Relaxed structures from a DFT study of these cases:
- N on O's site with added F near the interface of amorphous Al2O3 on amorphous InGaZnO4
- N on O's site near the interface of amorphous Al2O3 on amorphous InGaZnO4

They can include metastable forms and reference structures, such as a clean host or a free molecule. Learned potentials proposed many of the starting structures, and made any amorphous part.

A periodic cell (Al52FGa20In20NO157Zn20, charge +2), relaxed in r2SCAN:
271
Lattice="11 0 0 0 11 0 0 0 25.6374" pbc="T T T"
O 7.538 9.522 0.182
O 0.295 9.911 0.175
Ga 8.313 3.73 0.29
In 2.526 3.894 0.487
Zn 7.066 0.344 0.737
Zn 3.59 0.592 0.717
O 5.693 7.194 0.673
In 9.393 9.088 0.939
Ga 5.758 5.289 0.974
O 5.893 3.255 1.147
O 8.961 5.293 1.117
In 3.555 7.488 1.057
O 1.389 7.727 1.131
In 10.95 6.138 1.178
O 3.867 5.298 1.375
O 9.084 2.602 1.582
Zn 10.997 2.875 1.611
O 0.436 0.952 1.676
O 3.142 2.216 1.738
O 3.339 9.92 1.717
Zn 1.453 9.655 1.787
O 0.951 4.451 2.117
O 8.758 10.634 2.312
O 6.026 0.556 2.439
O 9.546 7.601 2.463
Ga 5.902 2.376 2.704
O 6.277 5.436 2.816
Zn 8.46 5.803 2.949
Ga 10.334 0.285 2.955
O 4.099 7.583 3.069
Zn 4.306 4.817 3.285
Ga 2.891 2.061 3.534
Zn 8.96 2.868 3.47
O 0.363 9.735 3.455
In 4.127 9.784 3.631
O 0.809 6.638 3.672
Ga 10.608 8.015 3.919
O 7.15 2.724 4.032
O 4.594 2.891 3.997
Ga 0.883 4.767 4.02
In 7.299 10.783 3.967
O 9.796 4.534 4.076
In 6.002 7.155 4.052
O 1.45 2.916 4.227
Zn 2.615 7.057 4.191
O 5.994 9.212 4.228
O 10.02 1.377 4.399
O 2.981 0.478 4.527
O 2.918 5.154 4.564
O 7.916 6.538 4.843
Zn 1.47 10.195 5.028
O 2.789 8.786 5.081
O 8.642 9.878 5.268
Ga 5.934 2.56 5.537
O 6.42 0.788 5.701
Zn 0.299 2.584 5.688
O 10.539 8.065 5.74
O 5.014 6.76 5.849
In 8.77 4.707 5.905
O 0.726 4.798 6.065
In 9.605 0.403 6.261
In 8.5 8.015 6.343
In 2.751 4.22 6.484
Zn 3.043 0.925 6.63
O 4.318 2.641 6.733
O 6.914 3.814 6.654
Zn 0.262 6.529 6.73
O 0.61 10.734 6.669
In 3.763 8.108 6.822
O 9.687 2.705 6.852
Zn 5.628 5.319 6.925
O 1.686 2.41 7.146
O 4.131 10.317 7.204
O 9.345 6.168 7.328
O 6.952 8.697 7.539
In 6.319 10.699 7.474
O 1.639 7.679 7.564
Ga 0.729 9.3 7.817
O 8.38 0.408 7.931
O 3.898 5.296 7.932
In 7.985 2.52 8.352
F 6.755 5.973 8.389
Ga 4.435 2.378 8.611
In 0.225 3.05 8.607
O 10.068 9.054 8.642
O 6.105 1.649 8.686
O 4.109 8.166 8.877
Zn 8.726 5.593 9.076
Ga 3.851 10.081 9.133
O 3.366 0.967 9.177
In 6.239 7.95 9.35
O 1.88 9.713 9.309
O 9.348 3.784 9.383
Zn 2.027 7.631 9.554
O 5.723 10.107 9.698
In 9.366 10.792 9.73
O 10.836 1.293 9.78
Ga 4.108 5.396 9.775
Zn 1.596 0.502 10.032
O 1.534 3.913 9.973
O 4.29 3.53 10.053
O 8.247 7.177 10.17
Ga 9.934 7.975 10.205
O 0.275 6.803 10.267
Zn 6.239 0.848 10.549
O 8.122 1.281 10.496
O 7.037 4.29 10.54
O 5.398 6.464 10.671
O 2.876 6.418 10.776
Ga 2.784 3.01 11.078
O 9.793 9.432 11.341
In 9.539 2.387 11.488
N 7.629 3.966 11.527
O 2.127 1.412 11.636
In 1.101 5.349 11.589
O 3.537 9.298 11.771
Zn 7.41 6.866 11.923
Ga 4.233 7.45 11.865
O 5.345 1.049 12.219
O 10.606 3.889 12.259
O 2.829 4.216 12.426
O 7.787 4.921 12.447
O 5.966 8.184 12.441
Zn 5.118 10.156 12.584
O 10.241 0.942 12.872
Ga 1.067 1.205 13.106
Ga 9.902 9.07 13.163
Ga 2.413 9.068 13.292
O 8.463 7.824 13.352
O 0.631 8.313 13.4
O 3.337 7.298 13.462
Ga 6.008 1.949 13.643
O 0.654 5.624 13.654
O 7.846 2.245 13.805
O 5.832 3.786 13.862
Zn 3.985 4.404 13.852
O 1.732 10.733 13.9
Al 10.99 4.049 14.03
Ga 6.868 8.448 14.092
Al 7.704 4.056 14.17
O 6.375 10.22 14.185
O 1.003 2.605 14.252
Al 0.686 7.028 14.642
O 9.563 9.955 14.723
In 9.325 1.051 14.839
O 9.411 3.964 14.869
O 7.42 5.606 15.061
O 3.264 9.231 15.065
Al 3.71 7.505 15.304
O 5.353 1.472 15.366
O 4.143 5.701 15.385
O 5.745 7.612 15.381
O 3.127 3.46 15.705
O 2.018 6.823 15.733
O 10.275 7.258 15.661
Al 2.096 10.431 15.661
Al 6.222 10.974 15.771
Al 5.82 5.766 15.924
Al 1.385 2.545 16.034
Al 8.709 6.487 15.997
O 0.696 4.295 16.09
Al 2.423 5.101 16.116
Al 9.903 8.984 16.212
O 7.863 0.359 16.284
O 2.282 1.052 16.258
O 8.178 8.225 16.312
O 0.6 9.654 16.333
O 10.551 1.937 16.401
Al 4.629 2.776 16.401
Al 9.83 3.624 16.685
O 5.783 4.11 16.742
O 5.583 9.77 16.869
Al 6.546 8.217 17.022
O 8.947 5.195 17.209
O 8.101 2.867 17.251
O 3.976 7.678 17.326
O 6.643 6.375 17.468
O 2.792 10.212 17.636
Al 7.293 4.384 17.65
Al 7.929 1.22 17.819
O 4.31 1.983 17.916
O 2.554 5.227 17.868
Al 4.22 9.318 17.873
O 1.563 2.607 18.03
Al 1.056 9.617 18.044
Al 2.663 1.096 18.121
Al 2.756 6.897 18.362
O 10.168 9.121 18.397
O 10.349 3.533 18.499
Al 1.18 4.325 18.647
O 1.401 7.994 18.577
O 6.507 0.588 18.653
Al 10.928 1.821 18.68
O 0.913 0.225 18.804
O 9.372 0.849 18.755
O 6.814 8.519 18.766
O 0.149 5.774 18.857
Al 9.489 5.074 19.22
Al 7.245 6.798 19.214
Al 10.728 7.456 19.253
O 7.507 4.762 19.366
O 8.985 6.866 19.358
Al 5.132 1.55 19.472
O 4.584 9.364 19.643
Al 9.502 10.307 19.613
Al 6.41 10.001 19.81
O 3.364 0.911 19.866
O 3.482 6.756 19.963
O 1.905 4.259 20.341
O 0.493 1.923 20.449
O 5.972 6.409 20.39
O 5.995 2.83 20.457
O 8.031 10.22 20.511
Al 1.023 0.202 20.705
Al 6.169 4.638 20.804
Al 4.87 7.788 20.758
O 2.122 9.774 20.834
O 5.586 0.38 20.876
O 9.817 4.715 20.932
O 0.145 7.494 20.977
O 10.502 10.337 21.025
Al 3.8 10.51 20.951
Al 2.975 5.489 21.074
Al 1.332 3.018 21.482
O 6.231 8.812 21.465
O 4.397 4.591 21.66
Al 6.608 1.681 21.825
Al 0.085 5.801 21.807
Al 1.701 8.184 21.755
O 3.637 8.247 22.016
Al 7.62 9.649 22.14
O 8.281 2.361 22.23
O 1.846 6.297 22.162
O 7.219 4.873 22.29
Al 8.9 4.211 22.376
O 1.032 0.462 22.524
O 2.716 2.465 22.504
O 0.469 4 22.63
Al 10.641 10.236 22.837
O 3.905 10.95 22.762
Al 4.155 3.388 22.94
O 7.007 0.125 23.014
O 9.093 9.093 22.973
O 5.62 2.413 23.138
O 9.791 5.949 23.064
O 0.798 8.855 23.25
Al 2.501 0.859 23.307
O 5.04 6.443 23.644
Al 4.154 7.911 23.639
Al 6.608 5.784 23.682
Al 9.287 7.469 23.735
Al 8.727 1.732 23.842
Al 5.375 10.837 23.773
O 10.027 0.546 24.153
O 9.345 3.55 24.192
O 7.589 7.195 24.189
Al 0.121 3.967 24.318
O 5.346 9.129 24.254
O 4.066 3.481 24.713
O 2.839 8.042 24.777
O 2.199 0.555 24.977
Al 5.722 2.621 25.025
Al 1.046 8.377 24.984
O 6.734 4.63 25.054
O 7.529 1.978 25.153
O 1.009 5.189 25.195
O 10.284 7.646 25.197
Al 6.545 8.237 25.198
O 5.228 0.813 25.263
O 0.638 2.598 25.315
Al 0.473 0.748 25.451

A periodic cell (Al52FGa20In20NO157Zn20), relaxed in r2SCAN:
271
Lattice="11 0 0 0 11 0 0 0 25.6374" pbc="T T T"
O 7.578 9.504 0.208
O 0.272 9.953 0.265
Ga 8.263 3.75 0.373
In 2.547 3.969 0.472
O 5.67 7.211 0.643
Zn 6.968 0.282 0.696
Zn 3.58 0.555 0.692
Ga 5.682 5.316 1.004
O 8.923 5.347 1.119
In 3.513 7.503 1.083
In 9.398 9.102 1.087
O 5.902 3.261 1.155
In 10.902 6.17 1.171
O 1.345 7.743 1.157
O 3.836 5.369 1.316
O 3.12 2.257 1.604
O 3.314 9.825 1.554
O 9.073 2.692 1.684
Zn 10.981 2.943 1.718
O 0.405 1.014 1.764
Zn 1.452 9.667 1.897
O 0.899 4.561 2.203
O 5.768 0.373 2.26
O 8.763 10.658 2.42
Ga 5.726 2.163 2.563
O 9.652 7.55 2.572
O 6.358 5.529 2.786
Zn 8.459 5.769 3.021
Ga 10.338 0.326 3.078
O 4.12 7.676 3.059
Ga 2.803 2.075 3.39
O 0.358 9.761 3.537
In 4.199 9.879 3.477
Zn 8.821 2.874 3.603
Zn 4.845 4.687 3.806
O 7.077 2.121 3.862
O 4.539 2.708 3.901
O 1.059 6.736 3.904
O 2.839 0.392 4.018
Ga 1.304 4.869 4.03
In 6.011 7.304 3.997
Ga 10.74 8.012 4.023
O 6.098 9.303 3.951
In 7.297 10.926 4.079
O 1.465 2.958 4.224
O 9.249 4.553 4.361
O 10.028 1.425 4.519
Zn 2.9 7.152 4.467
O 3.145 5.123 4.629
O 7.764 6.832 5.008
O 2.876 9.013 5.145
Zn 1.59 10.424 5.098
O 6.023 4.4 5.429
Ga 5.852 2.424 5.47
O 8.588 9.995 5.457
O 6.046 0.578 5.73
Zn 0.231 2.79 5.719
O 4.729 7.213 5.727
O 10.497 8.046 5.824
O 0.837 4.766 5.973
In 8.043 4.924 6.048
F 7.694 2.63 6.342
In 9.712 0.393 6.433
In 2.801 4.08 6.531
In 8.507 8.13 6.55
Zn 5.209 5.712 6.694
Zn 0.167 6.409 6.665
O 0.646 10.618 6.738
O 4.448 2.638 6.794
In 3.705 8.473 6.985
O 1.754 2.37 7.189
O 10.042 2.372 7.21
O 9.329 6.103 7.363
O 1.692 7.58 7.536
Zn 3.262 1.193 7.56
O 4.129 10.432 7.618
In 6.307 10.803 7.663
O 6.937 8.772 7.782
Ga 0.712 9.172 7.854
O 3.991 4.966 7.999
O 6.624 6.037 7.989
O 8.402 0.276 8.102
N 6.984 4.565 8.195
Ga 5.294 3.518 8.328
In 8.254 2.411 8.494
O 6.237 1.851 8.583
O 10.027 8.914 8.614
In 0.402 2.715 8.824
Zn 8.729 5.3 9.064
O 4.24 8.145 9.072
In 6.296 7.617 9.405
O 1.884 9.486 9.353
Zn 2.158 7.401 9.489
O 3.28 0.969 9.558
O 9.565 3.624 9.644
Ga 3.887 10.046 9.558
O 10.93 0.898 9.721
O 1.817 3.668 9.976
O 5.706 10.362 10.001
In 9.256 10.752 9.952
O 4.706 3.343 10.131
Ga 9.97 7.768 10.092
O 0.379 6.65 10.249
O 8.301 6.92 10.166
Zn 1.543 0.113 10.332
Zn 6.073 1.322 10.464
O 8.075 1.394 10.617
Ga 3.08 2.484 10.799
Ga 4.304 4.98 10.84
O 3.027 6.377 10.886
O 5.634 6.239 11.087
O 9.762 9.228 11.277
In 1.256 5.113 11.488
In 9.177 2.774 11.722
O 3.438 9.411 11.658
O 2.088 1.271 11.767
Zn 7.635 6.287 11.938
Ga 4.254 7.589 11.854
O 5.219 1.238 12.209
O 3.267 4.047 12.158
O 5.893 8.456 12.205
Zn 5.301 10.316 12.169
O 10.866 3.763 12.276
O 8.052 4.493 12.35
O 10.111 1.098 12.854
Ga 0.927 1.24 13.121
Ga 9.845 8.85 13.074
O 8.337 7.68 13.251
O 0.64 8.241 13.286
Ga 2.398 9.177 13.273
O 3.372 7.456 13.457
O 1.017 5.486 13.636
Ga 5.958 1.997 13.668
O 7.799 2.215 13.834
O 5.808 3.823 13.917
Zn 3.914 4.276 13.919
Ga 6.75 8.463 13.856
Al 0.09 4.033 14.043
Al 7.721 4.072 14.03
O 1.524 10.709 13.955
O 6.444 10.259 14.107
O 1.097 2.6 14.297
Al 0.796 6.96 14.503
O 9.538 9.873 14.553
In 9.281 0.994 14.801
O 9.466 3.983 14.821
O 7.423 5.575 15.015
O 3.208 9.289 15.086
O 4.121 5.734 15.342
Al 3.705 7.56 15.299
O 5.778 7.631 15.288
O 5.357 1.463 15.395
O 10.288 7.181 15.406
O 3.151 3.472 15.715
O 2.011 6.864 15.734
Al 2.005 10.43 15.692
Al 6.241 10.948 15.702
Al 5.821 5.752 15.85
Al 8.744 6.427 15.893
Al 9.916 8.9 15.98
Al 1.376 2.537 16.071
O 0.712 4.301 16.106
Al 2.423 5.131 16.11
O 7.883 0.307 16.278
O 2.26 1.04 16.294
O 8.29 8.157 16.345
O 10.534 1.928 16.376
Al 4.645 2.769 16.427
O 0.498 9.643 16.388
Al 9.811 3.61 16.65
O 5.761 4.126 16.75
O 5.594 9.755 16.814
Al 6.607 8.221 16.955
O 8.085 2.855 17.22
O 8.948 5.193 17.166
O 3.976 7.685 17.295
O 6.628 6.39 17.415
Al 7.296 4.392 17.609
O 2.751 10.184 17.662
Al 7.926 1.205 17.8
Al 4.223 9.328 17.836
O 4.288 1.982 17.936
O 2.546 5.243 17.866
O 1.55 2.619 18.042
Al 2.637 1.078 18.148
Al 0.993 9.6 18.113
Al 2.768 6.912 18.357
O 10.325 3.538 18.487
O 6.496 0.583 18.64
Al 1.164 4.344 18.644
O 1.4 7.968 18.586
O 10.227 9.125 18.628
Al 10.911 1.835 18.699
O 6.824 8.536 18.721
O 0.905 0.25 18.826
O 9.357 0.861 18.771
O 0.126 5.777 18.884
Al 9.473 5.071 19.24
Al 7.234 6.811 19.167
O 7.504 4.755 19.332
Al 10.712 7.464 19.311
O 8.966 6.851 19.379
Al 5.126 1.541 19.48
O 4.576 9.361 19.621
Al 9.49 10.342 19.681
Al 6.399 9.995 19.796
O 3.348 0.903 19.88
O 3.485 6.764 19.964
O 6.008 2.824 20.45
O 1.883 4.28 20.35
O 5.971 6.412 20.352
O 0.475 1.957 20.461
O 7.999 10.242 20.527
Al 0.998 0.233 20.736
Al 6.172 4.643 20.784
Al 4.866 7.784 20.762
O 2.073 9.782 20.843
O 5.572 0.373 20.873
O 9.809 4.716 20.961
O 0.13 7.496 21.032
Al 3.771 10.487 20.954
Al 2.966 5.503 21.073
O 10.457 10.428 21.105
O 6.226 8.804 21.449
Al 1.316 3.041 21.502
O 4.396 4.592 21.619
Al 6.614 1.678 21.828
Al 1.675 8.209 21.799
Al 0.08 5.808 21.852
O 3.629 8.296 22.015
Al 7.6 9.652 22.148
O 1.855 6.311 22.18
O 8.281 2.365 22.257
O 7.205 4.888 22.287
Al 8.881 4.225 22.405
O 1.026 0.512 22.539
O 2.716 2.491 22.499
O 0.467 4.016 22.67
O 3.873 10.965 22.757
Al 4.163 3.407 22.917
Al 10.622 10.291 22.895
O 6.976 0.126 23.007
O 9.071 9.116 22.993
O 5.632 2.444 23.118
O 9.783 5.976 23.097
Al 2.489 0.896 23.327
O 0.774 8.904 23.294
O 5.021 6.459 23.565
Al 4.133 7.925 23.65
Al 6.582 5.792 23.689
Al 5.348 10.847 23.75
Al 9.268 7.501 23.771
Al 8.734 1.776 23.887
O 10.022 0.579 24.194
O 9.317 3.578 24.214
O 7.566 7.204 24.184
O 5.346 9.143 24.253
Al 0.09 3.972 24.361
O 4.07 3.519 24.677
O 2.802 8.038 24.768
O 2.153 0.587 24.983
Al 5.721 2.669 25.009
Al 1.026 8.433 25.042
O 6.691 4.633 25.06
O 5.196 0.854 25.202
O 7.524 1.982 25.188
O 0.979 5.203 25.22
O 10.246 7.702 25.239
Al 6.547 8.252 25.212
O 0.583 2.629 25.389
Al 0.456 0.787 25.542

A periodic cell (Al52FGa20In20NO157Zn20, charge +1, net moment 1 μB), relaxed in r2SCAN:
271
Lattice="11 0 0 0 11 0 0 0 25.6374" pbc="T T T"
O 7.572 9.528 0.227
Ga 8.301 3.766 0.287
O 0.302 9.966 0.257
In 2.578 3.989 0.479
O 5.704 7.232 0.649
Zn 6.978 0.318 0.701
Zn 3.562 0.608 0.676
Ga 5.707 5.331 0.995
O 8.982 5.368 0.997
In 9.42 9.149 1.037
In 10.957 6.191 1.142
In 3.562 7.532 1.063
O 1.397 7.762 1.144
O 5.903 3.285 1.165
O 3.864 5.392 1.352
O 3.138 2.282 1.641
O 9.078 2.699 1.612
Zn 10.988 2.948 1.643
O 3.341 9.885 1.571
O 0.424 1.025 1.752
Zn 1.471 9.671 1.884
O 0.91 4.541 2.194
O 5.892 0.444 2.367
O 8.795 10.675 2.443
O 9.667 7.592 2.503
Ga 5.822 2.254 2.622
O 6.388 5.589 2.785
Zn 8.46 5.866 2.822
Ga 10.383 0.327 3.082
O 4.182 7.733 3.057
Ga 2.869 2.11 3.429
Zn 8.929 2.897 3.517
In 4.224 9.946 3.468
O 0.404 9.77 3.553
Zn 4.827 4.805 3.783
O 1.028 6.764 3.821
O 7.16 2.291 3.943
O 4.604 2.8 3.949
Ga 1.242 4.908 4.012
In 6.04 7.406 4.018
Ga 10.704 8.03 3.996
In 7.338 0.008 4.103
O 2.897 0.445 4.116
O 9.375 4.646 4.125
O 1.608 3.036 4.335
O 6.035 9.431 4.252
Zn 2.853 7.198 4.376
O 10.094 1.456 4.514
O 3.129 5.241 4.604
O 7.886 7 4.85
O 2.941 8.983 5.115
Zn 1.637 10.389 5.129
O 6.081 4.556 5.448
O 8.672 10.034 5.408
Ga 5.911 2.598 5.518
Zn 0.25 2.761 5.71
In 8.175 5.093 5.725
O 10.504 8.027 5.804
O 6.316 0.825 5.856
O 4.989 7.184 5.86
O 0.743 4.8 5.95
In 2.753 4.12 6.423
In 9.831 0.33 6.464
In 8.535 8.217 6.525
F 7.667 3.221 6.722
Zn 0.17 6.452 6.7
O 4.469 2.782 6.848
O 0.732 10.526 6.794
Zn 5.337 5.685 6.886
In 3.876 8.533 6.905
O 10.047 2.312 7.188
O 1.749 2.428 7.195
O 9.162 6.123 7.284
O 1.793 7.533 7.526
O 4.146 10.508 7.547
Zn 3.22 1.237 7.581
In 6.32 10.827 7.671
O 6.951 8.748 7.761
O 3.746 5.177 7.913
Ga 0.864 9.103 7.996
O 8.445 0.194 8.105
In 8.312 2.282 8.546
Ga 5.194 3.467 8.461
N 6.448 5.049 8.607
O 6.258 1.903 8.659
O 10.126 8.878 8.661
In 0.354 2.867 8.804
Zn 8.546 5.412 9.001
Zn 2.857 6.666 8.972
O 4.313 8.18 9.008
O 1.954 9.645 9.384
O 9.406 3.74 9.544
O 5.849 5.847 9.517
Ga 3.829 10.054 9.523
O 3.362 1.033 9.564
O 10.887 1.058 9.744
In 6.388 8.163 9.707
O 5.746 10.321 9.835
O 1.817 3.706 9.948
In 9.364 10.711 9.961
Ga 10.013 7.709 10.147
O 4.678 3.379 10.225
O 0.25 6.435 10.18
O 8.232 7.011 10.188
Zn 1.528 0.256 10.274
Zn 6.116 1.227 10.509
O 8.116 1.324 10.613
Ga 3.05 2.541 10.841
O 3.178 6.326 10.838
Ga 4.495 4.956 11.14
O 9.795 9.2 11.296
In 1.276 5.154 11.475
In 9.188 2.733 11.725
O 3.451 9.422 11.735
O 2.105 1.275 11.776
Zn 7.561 6.218 11.981
Ga 4.239 7.537 11.961
O 5.927 8.533 11.954
O 5.531 6.062 12.129
O 5.226 1.233 12.204
O 10.906 3.699 12.21
O 3.2 4.01 12.222
O 8.067 4.426 12.333
Zn 5.094 10.337 12.389
O 10.115 1.067 12.85
Ga 0.928 1.24 13.121
Ga 9.822 8.842 13.099
O 8.309 7.676 13.216
O 0.602 8.228 13.303
Ga 2.332 9.168 13.289
O 3.263 7.457 13.489
O 0.95 5.484 13.613
Ga 5.959 1.98 13.681
O 7.799 2.17 13.815
Ga 6.706 8.407 13.753
O 5.813 3.783 13.957
Al 0.07 4 13.976
Al 7.726 4.036 14.025
Zn 3.924 4.279 13.951
O 1.501 10.711 13.967
O 6.309 10.185 14.064
O 1.086 2.596 14.302
Al 0.766 6.94 14.516
O 9.505 9.866 14.568
In 9.295 0.991 14.812
O 9.473 3.926 14.794
O 7.438 5.553 14.993
O 3.198 9.291 15.096
O 5.765 7.612 15.221
Al 3.666 7.551 15.318
O 5.324 1.423 15.38
O 4.102 5.729 15.352
O 10.259 7.175 15.413
O 3.141 3.46 15.727
O 1.98 6.84 15.748
Al 1.996 10.429 15.702
Al 6.204 10.909 15.677
Al 5.82 5.727 15.805
Al 8.716 6.428 15.911
Al 9.899 8.895 15.999
Al 1.375 2.532 16.076
O 0.706 4.287 16.149
Al 2.413 5.115 16.128
O 7.844 0.285 16.24
O 2.262 1.036 16.296
O 8.271 8.157 16.347
O 10.538 1.906 16.383
Al 4.636 2.748 16.423
O 0.489 9.635 16.386
Al 9.826 3.6 16.638
O 5.757 4.107 16.731
O 5.576 9.728 16.798
Al 6.587 8.206 16.934
O 8.082 2.827 17.193
O 8.941 5.168 17.152
O 3.964 7.677 17.286
O 6.622 6.382 17.374
Al 7.292 4.359 17.588
O 2.742 10.177 17.666
Al 7.91 1.177 17.773
Al 4.213 9.318 17.835
O 4.286 1.966 17.935
O 2.553 5.231 17.878
O 1.545 2.603 18.049
Al 0.987 9.588 18.11
Al 2.633 1.069 18.15
Al 2.763 6.901 18.357
O 10.312 3.522 18.484
O 6.487 0.562 18.631
Al 1.158 4.331 18.63
O 1.395 7.958 18.589
O 10.215 9.108 18.608
O 9.344 0.839 18.745
Al 10.899 1.821 18.688
O 6.806 8.518 18.706
O 0.894 0.236 18.824
O 0.121 5.764 18.877
Al 7.226 6.795 19.14
Al 9.466 5.055 19.224
O 7.491 4.74 19.311
Al 10.703 7.449 19.299
O 8.957 6.835 19.355
Al 5.121 1.526 19.477
O 4.577 9.355 19.616
Al 9.489 10.329 19.665
Al 6.401 9.983 19.782
O 3.345 0.891 19.886
O 3.488 6.763 19.961
O 1.887 4.275 20.34
O 5.972 6.402 20.339
O 5.996 2.817 20.448
O 0.468 1.949 20.455
O 8 10.227 20.515
Al 0.997 0.227 20.725
Al 4.873 7.779 20.745
Al 6.17 4.637 20.77
O 2.071 9.776 20.839
O 5.577 0.363 20.874
O 9.801 4.715 20.951
O 0.119 7.489 21.024
Al 3.773 10.469 20.957
Al 2.968 5.497 21.064
O 10.456 10.419 21.091
O 6.231 8.793 21.449
Al 1.323 3.035 21.483
O 4.4 4.597 21.63
Al 6.609 1.673 21.812
Al 0.083 5.8 21.833
Al 1.676 8.2 21.777
O 3.64 8.307 21.999
Al 7.606 9.646 22.138
O 8.275 2.361 22.236
O 1.859 6.316 22.166
O 7.205 4.884 22.279
Al 8.877 4.208 22.383
O 1.024 0.505 22.534
O 2.718 2.488 22.495
O 0.485 4.021 22.649
O 3.883 10.964 22.765
Al 4.165 3.401 22.914
Al 10.626 10.281 22.876
O 7.002 0.132 23.011
O 9.078 9.113 22.99
O 5.624 2.418 23.124
O 9.806 5.963 23.105
Al 2.491 0.892 23.308
O 0.788 8.903 23.279
O 5.038 6.482 23.589
Al 4.158 7.954 23.629
Al 6.596 5.805 23.673
Al 9.296 7.495 23.76
Al 5.364 10.872 23.753
Al 8.72 1.745 23.856
O 10.02 0.567 24.192
O 9.331 3.561 24.183
O 7.59 7.208 24.184
O 5.37 9.164 24.247
Al 0.107 3.988 24.333
O 4.082 3.523 24.683
O 2.837 8.076 24.763
O 2.161 0.602 24.971
Al 5.731 2.677 25.012
O 6.7 4.64 25.05
Al 1.058 8.45 25.018
O 5.216 0.854 25.239
O 7.524 1.994 25.168
O 1.02 5.2 25.21
O 10.284 7.719 25.223
Al 6.569 8.266 25.195
O 0.593 2.635 25.36
Al 0.459 0.796 25.515
